Relaxed crystal structures

K2NiC2 (P-3m1), relaxed in r2SCAN:
{"group": "P-3m1", "cell": {"a": 5.13, "c": 4.885}, "sites": [["Ni", "1a", 0, 0, 0], ["C", "2c", 0, 0, 0.369], ["K", "2d", "1/3", "2/3", 0.286]]}

KNaPdC2 (P3m1), relaxed in r2SCAN:
{"group": "P3m1", "cell": {"a": 4.847, "c": 5.246}, "sites": [["Pd", "1a", 0, 0, 0], ["C", "1a", 0, 0, 0.3771], ["C", "1a", 0, 0, 0.6175], ["Na", "1b", "1/3", "2/3", 0.2416], ["K", "1c", "2/3", "1/3", 0.6888]]}

Na2PdC2 (Pnnm), relaxed in r2SCAN:
{"group": "Pnnm", "cell": {"a": 7.944, "b": 5.238, "c": 4.371}, "sites": [["Pd", "2a", 0, 0, 0], ["C", "4g", 0.004, 0.3799, 0], ["Na", "4g", 0.3346, 0.2137, 0]]}

KNaPdC2 (P21/m), relaxed in r2SCAN:
{"group": "P2_1/m", "cell": {"a": 8.308, "b": 4.753, "c": 5.256, "beta": 89.76}, "sites": [["Pd", "2e", 0.2232, 0.25, 0.0147], ["C", "2e", 0.2239, 0.25, 0.3937], ["C", "2e", 0.2238, 0.25, 0.6335], ["Na", "2e", 0.9188, 0.25, 0.7087], ["K", "2e", 0.5843, 0.25, 0.2738]]}

K2PdC4 (P-3m1), relaxed in r2SCAN:
{"group": "P-3m1", "cell": {"a": 5.077, "c": 7.788}, "sites": [["Pd", "1a", 0, 0, 0], ["C", "2c", 0, 0, 0.2523], ["C", "2c", 0, 0, 0.4129], ["K", "2d", "1/3", "2/3", 0.2233]]}
